Relaxed point defects in Co6GeB2 (Immm)

Each is one defect in a periodic cell, named by the atoms that it adds and removes. Nearby atoms may have rearranged, and its site needn't be the most stable one. Unless it was free, the lattice is the bulk crystal's, which may come from another functional.

Li in place of one B atom (B15Co48Ge8Li, net moment 58.1 μB), relaxed in r2SCAN:
72
Lattice="-6.6744 -6.8448 0 -6.6744 6.8448 0 6.6744 0 -7.5772" pbc="T T T"
Ge 0.004 -6.76 -7.576
Li 0.005 -4.425 -7.575
Ge -3.309 -3.434 -7.576
Ge 3.315 -3.434 -7.576
B 0.003 -2.368 -7.576
Co -4.719 -1.308 -7.576
Co -1.964 -1.312 -7.576
Co 1.97 -1.312 -7.576
Co 4.727 -1.307 -7.576
Ge 0.003 -0.024 -7.576
Co -4.63 1.26 -7.576
Co -1.953 1.291 -7.576
Co 1.96 1.291 -7.576
Co 4.638 1.261 -7.576
B 0.003 2.432 -7.576
B 0.004 4.425 -7.576
B -3.325 -0.024 -6.678
B 3.332 -0.023 -6.678
Co -1.3 3.423 -6.214
Co 1.307 3.423 -6.214
Co -1.352 -3.374 -6.108
Co 1.359 -3.374 -6.106
Co -6.671 -1.377 -5.787
Co 0.003 1.387 -5.779
Co 0.004 -1.411 -5.75
Co -6.671 1.376 -5.651
Co -3.338 -4.814 -5.6
Co -3.356 -2.015 -5.6
Co -3.328 2.03 -5.6
Co -3.312 4.831 -5.6
Co -8.703 0.022 -5.157
Co -4.639 0.022 -5.156
Co -2.029 -0.01 -5.158
Co 2.036 -0.009 -5.158
B 0.003 -3.441 -4.658
B 0.004 3.428 -4.701
B -3.334 -5.847 -3.788
Co -5.29 -4.719 -3.833
Ge -3.334 -3.415 -3.787
Co -5.299 -2.115 -3.824
Co -1.368 -2.115 -3.75
B -3.333 -0.988 -3.787
Ge -6.672 -0.021 -3.768
Ge 0.003 -0.02 -3.806
B -3.334 0.998 -3.787
Co -1.377 2.126 -3.832
Ge -3.334 3.43 -3.788
Co -5.299 4.73 -3.75
Co -1.368 4.729 -3.825
B -3.334 5.857 -3.787
Co -1.377 -4.719 -3.743
Co -5.291 2.125 -3.742
B -6.671 -3.441 -2.917
B -6.671 3.428 -2.874
Co -8.704 -0.01 -2.417
Co -4.639 -0.01 -2.417
Co -2.029 0.022 -2.418
Co 2.035 0.022 -2.418
Co -3.328 -4.815 -1.974
Co -3.311 -2.014 -1.975
Co -3.338 2.031 -1.975
Co -3.355 4.83 -1.975
Co 0.003 1.377 -1.923
Co -6.672 -1.412 -1.824
Co 0.003 -1.378 -1.787
Co -6.672 1.387 -1.796
Co -8.026 -3.375 -1.467
Co -5.315 -3.375 -1.469
Co -7.975 3.423 -1.361
Co -5.367 3.423 -1.361
B -9.999 -0.024 -0.896
B -3.343 -0.024 -0.896

Ni in place of one Co atom (B16Co47Ge8Ni, net moment 56.9 μB), relaxed in r2SCAN:
72
Lattice="-6.6744 -6.8448 0 -6.6744 6.8448 0 6.6744 0 -7.5772" pbc="T T T"
Co -4.705 -1.291 -7.575
Co -1.961 -1.298 -7.576
Co 1.968 -1.298 -7.576
Co 4.711 -1.291 -7.575
Ge -6.671 0.002 -7.564
Ge 0.004 0.003 -7.575
Co -1.96 1.303 -7.575
Co 1.967 1.303 -7.575
B -3.336 0.007 -6.685
B 3.343 0.009 -6.685
Co -1.306 -3.42 -6.22
Co 1.313 -3.419 -6.22
Co -1.302 3.426 -6.192
Co 1.308 3.426 -6.192
Co -6.671 -1.402 -5.76
Co 0.003 -1.404 -5.764
Ni -6.67 1.407 -5.761
Co 0.004 1.403 -5.766
Co -3.339 -4.82 -5.599
Co -3.325 -2.026 -5.597
Co -3.328 2.025 -5.599
Co -3.342 4.818 -5.597
Co -8.714 -0.018 -5.16
Co -4.628 -0.018 -5.16
Co -2.022 -0.001 -5.168
Co 2.029 -0.002 -5.169
B 0.003 -3.413 -4.686
B 0.004 3.423 -4.673
B -3.336 -5.855 -3.789
Co -5.3 -4.724 -3.783
Co -1.37 -4.725 -3.792
Ge -3.334 -3.422 -3.785
Co -5.298 -2.124 -3.781
Co -1.367 -2.119 -3.779
B -3.333 -0.986 -3.785
Ge -6.671 0.001 -3.791
Ge 0.004 0 -3.788
B -3.332 0.99 -3.788
Co -5.298 2.119 -3.792
Co -1.368 2.12 -3.784
Ge -3.334 3.423 -3.785
Co -5.301 4.726 -3.781
Co -1.369 4.721 -3.782
B -3.333 5.859 -3.786
B -6.671 -3.424 -2.894
B -6.671 3.416 -2.905
Co -8.702 -0.006 -2.403
Co -4.639 -0.006 -2.403
Co -2.027 0.003 -2.403
Co 2.034 0.004 -2.403
Co -3.325 -4.821 -1.975
Co -3.329 -2.022 -1.974
Co -3.342 2.024 -1.975
Co -3.339 4.823 -1.975
Co -6.671 -1.392 -1.812
Co 0.004 -1.391 -1.81
Co -6.671 1.398 -1.818
Co 0.004 1.398 -1.805
Co -7.983 -3.416 -1.379
Co -5.36 -3.416 -1.379
Co -7.971 3.426 -1.381
Co -5.371 3.426 -1.382
B -10.009 0.004 -0.887
B -3.333 0.004 -0.887
B -6.671 -4.399 -0.012
B -6.672 -2.427 -0.006
Co -11.385 1.314 -0.001
Co -1.956 1.315 -0.002
B -6.671 2.44 -0.002
Ge -9.997 3.429 0
Ge -3.345 3.429 0
B -6.671 4.414 0

Ni in place of one Ge atom (B16Co48Ge7Ni, net moment 61.2 μB), relaxed in r2SCAN:
72
Lattice="-6.6744 -6.8448 0 -6.6744 6.8448 0 6.6744 0 -7.5772" pbc="T T T"
B -3.34 0 -6.685
B 3.34 0 -6.685
Co -1.302 -3.438 -6.212
Co 1.302 -3.438 -6.212
Co -1.302 3.438 -6.212
Co 1.302 3.438 -6.212
Co -6.674 -1.384 -5.757
Co 0 -1.412 -5.771
Co -6.674 1.384 -5.757
Co 0 1.412 -5.771
Co -3.336 -4.823 -5.605
Co -3.339 -2.022 -5.605
Co -3.339 2.022 -5.605
Co -3.336 4.823 -5.605
Co -8.695 0 -5.161
Co -4.654 0 -5.161
Co -2.03 0 -5.17
Co 2.03 0 -5.17
B 0 -3.416 -4.682
B 0 3.416 -4.682
B -3.337 -5.856 -3.789
Co -5.304 -4.726 -3.786
Co -1.37 -4.726 -3.791
Ge -3.337 -3.422 -3.789
Co -5.304 -2.119 -3.791
Co -1.37 -2.119 -3.786
B -3.337 -0.989 -3.789
Ge -6.674 0 -3.771
Ge 0 0 -3.807
B -3.337 0.989 -3.789
Co -5.304 2.119 -3.791
Co -1.37 2.119 -3.786
Ge -3.337 3.422 -3.789
Co -5.304 4.726 -3.786
Co -1.37 4.726 -3.791
B -3.337 5.856 -3.789
B -6.674 -3.416 -2.895
B -6.674 3.416 -2.895
Co -8.704 0 -2.408
Co -4.645 0 -2.408
Co -2.021 0 -2.416
Co 2.021 0 -2.416
Co -3.339 -4.823 -1.972
Co -3.336 -2.022 -1.972
Co -3.336 2.022 -1.972
Co -3.339 4.823 -1.972
Co -6.674 -1.412 -1.806
Co 0 -1.384 -1.82
Co -6.674 1.412 -1.806
Co 0 1.384 -1.82
Co -7.976 -3.438 -1.365
Co -5.373 -3.438 -1.365
Co -7.976 3.438 -1.365
Co -5.373 3.438 -1.365
B -10.015 0 -0.892
B -3.334 0 -0.892
B -6.674 -4.539 0
Ge -3.337 -3.422 0
B -6.674 -2.45 0
Co -11.39 -1.29 0
Co -8.633 -1.305 0
Co -4.715 -1.305 0
Co -1.959 -1.29 0
Ge -6.674 0 0
Ni 0 0 0
Co -11.39 1.29 0
Co -8.633 1.305 0
Co -4.715 1.305 0
Co -1.959 1.29 0
B -6.674 2.45 0
Ge -3.337 3.422 0
B -6.674 4.539 0

Ni in place of one B atom (B15Co48Ge8Ni, net moment 59.1 μB), relaxed in r2SCAN:
72
Lattice="-6.6744 -6.8448 0 -6.6744 6.8448 0 6.6744 0 -7.5772" pbc="T T T"
Ge 0.004 -6.739 -7.575
Ni 0.004 -4.284 -7.576
Ge -3.304 -3.427 -7.576
Ge 3.311 -3.427 -7.576
B 0.003 -2.352 -7.576
Co -4.726 -1.297 -7.576
Co -1.968 -1.332 -7.576
Co 1.977 -1.332 -7.576
Co 4.732 -1.296 -7.576
Ge 0.005 -0.052 -7.576
Co -4.617 1.268 -7.576
Co -1.95 1.282 -7.576
Co 1.958 1.282 -7.576
Co 4.625 1.269 -7.576
B 0.003 2.431 -7.576
B 0.003 4.427 -7.576
B -3.327 -0.027 -6.68
B 3.334 -0.026 -6.68
Co -1.299 3.425 -6.225
Co 1.307 3.424 -6.225
Co -1.416 -3.396 -5.985
Co 1.424 -3.396 -5.984
Co -6.671 -1.364 -5.799
Co 0.003 1.378 -5.796
Co 0.003 -1.442 -5.744
Co -3.357 -4.823 -5.596
Co -3.372 -2.009 -5.593
Co -6.672 1.403 -5.634
Co -3.31 2.023 -5.596
Co -3.296 4.835 -5.594
Co -8.701 0.024 -5.153
Co -4.641 0.024 -5.155
Co -2.027 -0.022 -5.169
Co 2.033 -0.023 -5.169
B 0.004 3.43 -4.729
B 0.003 -3.424 -4.608
Co -5.291 -4.727 -3.864
Co -5.296 -2.111 -3.851
Co -1.376 2.118 -3.864
Co -1.372 4.734 -3.85
B -3.334 -5.853 -3.787
Ge -3.335 -3.419 -3.788
B -3.334 -0.983 -3.787
Ge -6.671 -0.027 -3.757
Ge 0.003 -0.027 -3.818
B -3.334 0.993 -3.787
Ge -3.335 3.426 -3.788
B -3.334 5.861 -3.787
Co -1.377 -4.727 -3.711
Co -1.372 -2.111 -3.725
Co -5.291 2.118 -3.71
Co -5.297 4.734 -3.724
B -6.671 -3.424 -2.967
B -6.671 3.43 -2.846
Co -8.701 -0.023 -2.407
Co -4.641 -0.022 -2.406
Co -2.027 0.024 -2.421
Co 2.033 0.024 -2.42
Co -3.31 -4.823 -1.978
Co -3.296 -2.009 -1.981
Co -3.357 2.023 -1.978
Co -3.372 4.835 -1.981
Co 0.003 1.403 -1.94
Co -6.671 -1.442 -1.83
Co 0.003 -1.364 -1.775
Co -6.671 1.378 -1.779
Co -8.089 -3.396 -1.589
Co -5.251 -3.397 -1.591
Co -7.974 3.425 -1.35
Co -5.368 3.424 -1.35
B -10.001 -0.027 -0.894
B -3.341 -0.026 -0.895

Mn in place of one Co atom (B16Co47Ge8Mn, net moment 59.2 μB), relaxed in r2SCAN:
72
Lattice="-6.6744 -6.8448 0 -6.6744 6.8448 0 6.6744 0 -7.5772" pbc="T T T"
B 0.007 -4.418 -7.573
B 0.016 -2.441 -7.574
Co 1.969 -1.307 -7.57
Ge -6.658 0.002 -7.55
Ge 0.013 0.002 -7.563
Co 1.969 1.311 -7.57
B 0.017 2.445 -7.574
B 0.007 4.422 -7.573
B -3.284 0.002 -6.725
B 3.333 0.002 -6.691
Co 1.32 -3.452 -6.18
Co -1.308 -3.409 -6.197
Co -1.308 3.413 -6.199
Co 1.321 3.456 -6.181
Co -6.721 -1.405 -5.756
Co 0.015 -1.413 -5.763
Co -6.722 1.41 -5.756
Co 0.015 1.417 -5.763
Co -3.335 -4.814 -5.601
Co -3.292 -1.994 -5.611
Co -3.292 1.998 -5.611
Co -3.335 4.818 -5.601
Co -8.73 0.002 -5.168
Mn -4.713 0.002 -5.194
Co -2.009 0.002 -5.169
Co 2.029 0.002 -5.168
B -0.003 -3.423 -4.671
B -0.004 3.427 -4.672
B -3.342 -5.852 -3.79
Co -5.301 -4.719 -3.778
Co -1.378 -4.708 -3.772
Ge -3.344 -3.404 -3.805
Co -5.314 -2.108 -3.78
Co -1.362 -2.111 -3.773
B -3.304 -1.002 -3.771
Ge -6.727 0.002 -3.764
Ge 0.009 0.002 -3.785
B -3.304 1.006 -3.771
Co -5.314 2.112 -3.779
Co -1.362 2.115 -3.774
Ge -3.344 3.408 -3.805
Co -5.301 4.723 -3.778
Co -1.377 4.712 -3.773
B -3.342 5.856 -3.79
B -6.669 -3.422 -2.891
B -6.669 3.426 -2.89
Co -8.717 0.002 -2.415
Co -4.633 0.002 -2.43
Co -2.022 0.002 -2.388
Co 2.041 0.002 -2.415
Co -3.33 -4.802 -1.989
Co -3.338 -2.027 -1.97
Co -3.337 2.031 -1.97
Co -3.33 4.806 -1.989
Co -6.668 -1.395 -1.803
Co 0.009 -1.384 -1.802
Co -6.668 1.399 -1.803
Co 0.009 1.388 -1.802
Co -7.97 -3.431 -1.375
Co -5.367 -3.419 -1.374
Co -7.97 3.435 -1.374
Co -5.367 3.422 -1.374
B -10.005 0.002 -0.91
B -3.349 0.002 -0.893
Ge -10.01 -3.415 -0.001
Co -11.371 -1.3 -0.026
Co -8.621 -1.304 -0.03
Co -1.968 -1.298 -0.001
Co -11.371 1.304 -0.026
Co -8.621 1.309 -0.03
Co -1.968 1.301 -0.001
Ge -10.01 3.418 -0.001

Mn in place of one Ge atom (B16Co48Ge7Mn, net moment 62.8 μB), relaxed in r2SCAN:
72
Lattice="-6.6744 -6.8448 0 -6.6744 6.8448 0 6.6744 0 -7.5772" pbc="T T T"
B 0.004 -4.54 -7.576
Ge -3.334 -3.421 -7.576
B 0.003 -2.453 -7.576
Co -4.702 -1.312 -7.576
Co -1.956 -1.302 -7.576
Co 1.965 -1.301 -7.576
Co 4.711 -1.312 -7.576
Mn -6.669 0.002 -7.575
Ge 0.005 0.002 -7.576
Co -4.702 1.316 -7.576
Co -1.956 1.306 -7.576
Co 1.965 1.305 -7.576
Co 4.712 1.316 -7.576
B 0.003 2.456 -7.576
Ge -3.334 3.424 -7.576
B 0.004 4.544 -7.576
B -3.339 0.002 -6.687
B 3.346 0.002 -6.687
Co -1.304 -3.425 -6.21
Co 1.31 -3.425 -6.207
Co -1.304 3.429 -6.21
Co 1.31 3.429 -6.207
Co 0.004 -1.404 -5.771
Co 0.004 1.408 -5.771
Co -6.671 -1.406 -5.734
Co -6.671 1.41 -5.734
Co -3.33 -4.822 -5.599
Co -3.338 -2.019 -5.599
Co -3.338 2.023 -5.599
Co -3.33 4.826 -5.599
Co -8.677 0.002 -5.184
Co -4.664 0.002 -5.185
Co -2.032 0.002 -5.162
Co 2.039 0.002 -5.164
B 0.003 -3.424 -4.681
B 0.003 3.428 -4.681
B -3.334 -5.86 -3.787
Co -5.298 -4.72 -3.798
Co -1.371 -4.721 -3.777
Ge -3.335 -3.42 -3.788
Co -5.298 -2.121 -3.776
Co -1.372 -2.12 -3.797
B -3.334 -0.982 -3.788
Ge -6.671 0.002 -3.769
Ge 0.004 0.002 -3.805
B -3.334 0.985 -3.788
Co -5.298 2.125 -3.776
Co -1.371 2.124 -3.797
Ge -3.335 3.424 -3.788
Co -5.298 4.724 -3.798
Co -1.371 4.724 -3.776
B -3.334 5.863 -3.787
B -6.671 -3.424 -2.893
B -6.671 3.428 -2.893
Co -8.706 0.002 -2.413
Co -4.635 0.002 -2.41
Co -2.003 0.002 -2.391
Co 2.01 0.002 -2.39
Co -3.338 -4.822 -1.976
Co -3.33 -2.019 -1.976
Co -3.33 2.023 -1.976
Co -3.338 4.825 -1.976
Co -6.671 -1.403 -1.803
Co 0.003 -1.404 -1.84
Co -6.671 1.407 -1.803
Co 0.003 1.408 -1.841
Co -7.978 -3.425 -1.365
Co -5.365 -3.425 -1.367
Co -7.978 3.43 -1.364
Co -5.365 3.429 -1.367
B -10.013 0.002 -0.888
B -3.328 0.002 -0.888

Mn in place of one B atom (B15Co48Ge8Mn, net moment 61.6 μB), relaxed in r2SCAN:
72
Lattice="-6.6744 -6.8448 0 -6.6744 6.8448 0 6.6744 0 -7.5772" pbc="T T T"
Ge 0.004 -6.778 -7.576
Mn 0.008 -4.305 -7.575
Ge -3.299 -3.432 -7.576
Ge 3.302 -3.433 -7.576
B 0.003 -2.255 -7.575
Co -4.718 -1.308 -7.576
Co -1.964 -1.327 -7.576
Co 1.971 -1.328 -7.576
Co 4.724 -1.307 -7.576
Ge 0.004 -0.026 -7.576
Co -4.631 1.261 -7.576
Co -1.955 1.286 -7.576
Co 1.961 1.286 -7.576
Co 4.641 1.262 -7.576
B 0.004 2.433 -7.576
B 0.003 4.422 -7.576
B -3.321 -0.035 -6.678
B 3.327 -0.033 -6.678
Co -1.304 3.421 -6.229
Co 1.31 3.421 -6.228
Co -1.407 -3.368 -5.98
Co 1.415 -3.37 -5.975
Co -6.672 -1.379 -5.79
Co 0.003 1.383 -5.794
Co 0.004 -1.405 -5.731
Co -3.353 -4.825 -5.597
Co -3.373 -2.009 -5.595
Co -6.671 1.364 -5.624
Co -3.312 2.019 -5.596
Co -3.294 4.835 -5.595
Co -8.706 0.025 -5.155
Co -4.636 0.026 -5.152
Co -2.025 -0.023 -5.166
Co 2.032 -0.024 -5.165
B 0.003 3.425 -4.734
B 0.002 -3.45 -4.598
Co -5.287 -4.727 -3.868
Co -5.299 -2.113 -3.852
Co -1.38 2.118 -3.867
B -3.333 -5.85 -3.788
Ge -3.333 -3.419 -3.788
B -3.333 -0.984 -3.787
Ge -6.672 -0.022 -3.76
Ge 0.003 -0.021 -3.814
B -3.333 0.995 -3.787
Ge -3.333 3.426 -3.787
Co -1.369 4.732 -3.85
B -3.333 5.861 -3.787
Co -1.38 -4.727 -3.708
Co -1.369 -2.113 -3.725
Co -5.287 2.118 -3.707
Co -5.299 4.732 -3.723
B -6.672 -3.45 -2.977
B -6.672 3.425 -2.841
Co -8.7 -0.023 -2.408
Co -4.643 -0.024 -2.41
Co -2.031 0.026 -2.419
Co 2.038 0.026 -2.422
Co -3.313 -4.825 -1.979
Co -3.294 -2.01 -1.98
Co -3.354 2.02 -1.978
Co -3.373 4.835 -1.979
Co 0.005 1.366 -1.949
Co -6.671 -1.406 -1.843
Co 0.003 -1.379 -1.784
Co -6.671 1.383 -1.781
Co -8.081 -3.37 -1.594
Co -5.259 -3.371 -1.6
Co -7.979 3.421 -1.346
Co -5.365 3.421 -1.347
B -9.995 -0.036 -0.896
B -3.347 -0.033 -0.896

Ir in place of one Co atom (B16Co47Ge8Ir, net moment 56.6 μB), relaxed in r2SCAN:
72
Lattice="-6.6744 -6.8448 0 -6.6744 6.8448 0 6.6744 0 -7.5772" pbc="T T T"
B -0.032 -4.367 -7.576
Ge -3.331 -3.423 -7.576
Ge 3.348 -3.384 -7.576
B 0.013 -2.432 -7.576
Co -4.73 -1.353 -7.576
Co -1.947 -1.315 -7.576
Co 1.969 -1.29 -7.576
Co 4.684 -1.307 -7.576
Ge 0.009 -0.003 -7.576
Ge 6.592 -0.027 -7.576
Ir -4.716 1.292 -7.576
Co -1.95 1.291 -7.576
Co 1.967 1.304 -7.576
Co 4.69 1.313 -7.576
B 0.005 2.426 -7.576
B 0.003 4.403 -7.576
B -3.302 -0.081 -6.668
B 3.331 0.005 -6.684
Co -1.308 -3.412 -6.175
Co -1.299 3.423 -6.2
Co 1.314 3.414 -6.193
Co 1.308 -3.392 -6.148
Co -6.671 -1.404 -5.762
Co 0.007 -1.391 -5.757
Co -6.696 1.409 -5.757
Co 0.002 1.396 -5.764
Co -3.333 -4.819 -5.601
Co -3.335 -2.019 -5.6
Co -3.3 2.043 -5.568
Co -3.337 4.83 -5.591
Co -8.702 0.005 -5.177
Co -2.015 -0.003 -5.162
Co 2.031 0.007 -5.157
Co -4.628 0.015 -5.137
B -0.003 -3.416 -4.661
B 0.003 3.424 -4.686
B -3.32 -5.85 -3.796
Co -5.294 -4.718 -3.795
Co -1.366 -4.716 -3.776
Ge -3.33 -3.412 -3.798
Co -5.296 -2.115 -3.799
Co -1.368 -2.116 -3.776
B -3.326 -0.984 -3.787
Ge -6.671 0.005 -3.795
Ge 0.004 0.005 -3.78
B -3.32 0.995 -3.779
Co -5.294 2.127 -3.78
Co -1.366 2.129 -3.798
Ge -3.33 3.433 -3.776
Co -5.296 4.73 -3.776
Co -1.368 4.729 -3.799
B -3.326 5.861 -3.787
B -6.678 -3.416 -2.913
B -6.672 3.424 -2.889
Co -8.689 -0.003 -2.413
Co -4.643 0.007 -2.417
Co -2.028 0.005 -2.397
Co 2.047 0.015 -2.438
Co -3.3 -4.802 -2.007
Co -3.337 -2.015 -1.983
Co -3.333 2.026 -1.974
Co -3.335 4.826 -1.974
Co -6.667 -1.391 -1.818
Co 0.004 -1.404 -1.813
Co -6.673 1.396 -1.81
Co -0.022 1.409 -1.817
Co -7.982 -3.412 -1.399
Co -5.367 -3.393 -1.427
Co -7.974 3.423 -1.374
Co -5.361 3.414 -1.381
B -9.977 -0.081 -0.907
B -3.344 0.005 -0.891

Ir in place of one Ge atom (B16Co48Ge7Ir, net moment 60.6 μB), relaxed in r2SCAN:
72
Lattice="-6.6744 -6.8448 0 -6.6744 6.8448 0 6.6744 0 -7.5772" pbc="T T T"
B -3.337 -0.028 -6.689
B 3.337 0.028 -6.689
Co -1.318 -3.422 -6.182
Co 1.303 -3.422 -6.165
Co -1.303 3.422 -6.165
Co 1.318 3.422 -6.182
Co -6.668 -1.4 -5.766
Co -0.006 -1.4 -5.766
Co -6.681 1.4 -5.766
Co 0.006 1.4 -5.766
Co -3.337 -4.819 -5.605
Co -3.337 -2.026 -5.605
Co -3.337 2 -5.587
Co -3.337 4.845 -5.587
Co -8.703 0.01 -5.174
Co -4.646 -0.01 -5.174
Co -2.028 -0.01 -5.174
Co 2.028 0.01 -5.174
B -0.016 -3.422 -4.668
B 0.016 3.422 -4.668
B -3.337 -5.871 -3.803
Co -5.298 -4.725 -3.78
Co -1.376 -4.725 -3.78
Ge -3.337 -3.422 -3.796
Co -5.298 -2.12 -3.78
Co -1.376 -2.12 -3.78
B -3.337 -0.974 -3.803
Ge -6.674 0 -3.789
Ge 0 0 -3.789
B -3.337 0.974 -3.775
Co -5.298 2.12 -3.797
Co -1.376 2.12 -3.797
Ge -3.337 3.422 -3.781
Co -5.298 4.725 -3.797
Co -1.376 4.725 -3.797
B -3.337 5.871 -3.775
B -6.69 -3.422 -2.909
B -6.658 3.422 -2.909
Co -8.703 -0.01 -2.403
Co -4.646 0.01 -2.403
Co -2.028 0.01 -2.403
Co 2.028 -0.01 -2.403
Co -3.337 -4.845 -1.99
Co -3.337 -2 -1.99
Co -3.337 2.026 -1.972
Co -3.337 4.819 -1.972
Co -6.681 -1.4 -1.811
Co 0.006 -1.4 -1.811
Co -6.668 1.4 -1.811
Co -0.006 1.4 -1.811
Co -7.992 -3.422 -1.396
Co -5.371 -3.422 -1.412
Co -7.978 3.422 -1.412
Co -5.357 3.422 -1.396
B -10.012 -0.028 -0.889
B -3.337 0.028 -0.889
B -6.692 -4.396 0
Ir -3.337 -3.422 0
B -6.692 -2.448 0
Co -11.389 -1.309 0
Co -8.634 -1.309 0
Co -4.71 -1.296 0
Co -1.965 -1.296 0
Ge -6.674 0 0
Ge 0 0 0
Co -11.384 1.296 0
Co -8.639 1.296 0
Co -4.715 1.309 0
Co -1.96 1.309 0
B -6.656 2.448 0
Ge -3.337 3.422 0
B -6.656 4.396 0

Ir in place of one B atom (B15Co48Ge8Ir, net moment 58.7 μB), relaxed in r2SCAN:
72
Lattice="-6.6744 -6.8448 0 -6.6744 6.8448 0 6.6744 0 -7.5772" pbc="T T T"
Ge 0.005 -6.75 -7.575
Ir 0.004 -4.119 -7.573
Ge -3.303 -3.432 -7.576
B 0.006 -2.163 -7.576
Co -4.724 -1.296 -7.576
Co -1.984 -1.345 -7.575
Co 1.993 -1.345 -7.575
Ge 0.004 -0.043 -7.575
Co -4.623 1.269 -7.575
Co 4.631 1.269 -7.575
B 0.004 4.429 -7.576
B -3.327 -0.024 -6.677
B 3.334 -0.025 -6.676
Co -1.298 3.423 -6.237
Co 1.304 3.423 -6.235
Co -1.524 -3.404 -5.853
Co 1.53 -3.406 -5.852
Co -6.671 -1.364 -5.805
Co 0.004 1.373 -5.806
Co 0.002 -1.462 -5.713
Co -3.393 -4.849 -5.593
Co -3.405 -1.996 -5.592
Co -6.673 1.393 -5.613
Co -3.272 1.996 -5.593
Co -3.262 4.848 -5.593
Co -2.023 -0.044 -5.162
Co 2.03 -0.045 -5.16
Co -8.696 0.031 -5.145
Co -4.647 0.03 -5.143
B 0.003 3.423 -4.746
B 0.002 -3.432 -4.589
Co -5.289 -4.739 -3.895
Co -5.299 -2.111 -3.882
Co -1.378 2.106 -3.894
Co -1.369 4.734 -3.882
B -3.334 -5.86 -3.788
Ge -3.335 -3.424 -3.788
B -3.333 -0.987 -3.787
Ge -6.672 -0.029 -3.751
Ge 0.002 -0.028 -3.822
B -3.333 0.985 -3.787
Ge -3.333 3.421 -3.787
B -3.333 5.858 -3.787
Co -1.379 -4.738 -3.681
Co -1.37 -2.111 -3.693
Co -5.287 2.107 -3.681
Co -5.299 4.733 -3.694
B -6.672 -3.432 -2.988
B -6.672 3.423 -2.83
Co -8.698 -0.043 -2.413
Co -4.644 -0.044 -2.416
Co -2.022 0.03 -2.429
Co 2.028 0.029 -2.431
Co -3.276 -4.848 -1.982
Co -3.264 -1.997 -1.982
Co 0.002 1.396 -1.958
Co -3.39 1.996 -1.981
Co -3.403 4.849 -1.983
Co -6.672 -1.46 -1.861
Co 0.004 -1.363 -1.77
Co -6.67 1.374 -1.769
Co -8.194 -3.404 -1.72
Co -5.149 -3.406 -1.722
Co -7.973 3.423 -1.34
Co -5.369 3.423 -1.341
B -10.002 -0.024 -0.897
B -3.341 -0.024 -0.898
Ge -3.367 -3.433 0.001
Co -1.942 -1.296 0.001
Co -8.621 1.283 0
Co -4.719 1.282 0.001
B -6.67 2.434 0.001

W in place of one Co atom (B16Co47Ge8W, net moment 55.8 μB), relaxed in r2SCAN:
72
Lattice="-6.6744 -6.8448 0 -6.6744 6.8448 0 6.6744 0 -7.5772" pbc="T T T"
B 0.008 -4.422 -7.575
B 0.023 -2.447 -7.576
Co 1.972 -1.308 -7.568
Co 4.707 -1.299 -7.57
Ge -6.661 0.002 -7.55
Ge 0.021 0.002 -7.57
Co 1.972 1.312 -7.568
Co 4.707 1.303 -7.57
B 0.023 2.451 -7.576
B 0.008 4.426 -7.575
B -3.247 0.002 -6.756
B 3.329 0.002 -6.686
Co 1.321 -3.454 -6.181
Co -1.3 -3.402 -6.21
Co -1.3 3.406 -6.211
Co 1.321 3.458 -6.181
Co 0.029 -1.414 -5.768
Co -6.751 1.418 -5.75
Co 0.03 1.417 -5.768
Co -6.751 -1.414 -5.75
Co -3.336 -4.81 -5.597
Co -3.285 -2.025 -5.613
Co -3.285 2.029 -5.613
Co -3.336 4.814 -5.597
Co -8.743 0.002 -5.167
W -4.729 0.002 -5.221
Co -1.958 0.002 -5.191
Co 2.027 0.002 -5.165
B -0.005 -3.425 -4.672
B -0.005 3.428 -4.672
B -3.347 -5.849 -3.788
Co -5.301 -4.723 -3.778
Co -1.387 -4.702 -3.77
Ge -3.346 -3.402 -3.797
Co -5.308 -2.121 -3.785
Co -1.362 -2.114 -3.781
B -3.293 -0.972 -3.767
Ge 0.009 0.002 -3.786
B -3.292 0.976 -3.767
Co -5.308 2.125 -3.785
Co -1.362 2.118 -3.781
Ge -3.346 3.406 -3.797
Co -5.301 4.727 -3.777
Co -1.387 4.706 -3.771
B -3.347 5.853 -3.788
Ge -6.779 0.002 -3.725
B -6.675 -3.429 -2.891
B -6.675 3.433 -2.891
Co -8.732 0.002 -2.412
Co -4.66 0.002 -2.388
Co -2.008 0.002 -2.369
Co 2.032 0.002 -2.413
Co -3.326 -4.802 -1.987
Co -3.334 -2.019 -1.968
Co -3.334 2.022 -1.968
Co -3.326 4.806 -1.987
Co -6.668 -1.412 -1.798
Co 0.009 -1.386 -1.804
Co -6.668 1.415 -1.798
Co 0.009 1.389 -1.804
Co -7.974 -3.436 -1.376
Co -5.361 -3.425 -1.385
Co -7.975 3.44 -1.376
Co -5.361 3.428 -1.384
B -10.011 0.002 -0.916
B -3.344 0.002 -0.881
Ge -10.011 -3.415 0
Co -11.382 -1.3 -0.026
Co -8.605 -1.311 -0.042
Co -11.382 1.304 -0.025
Co -8.604 1.315 -0.042
Ge -10.011 3.418 0
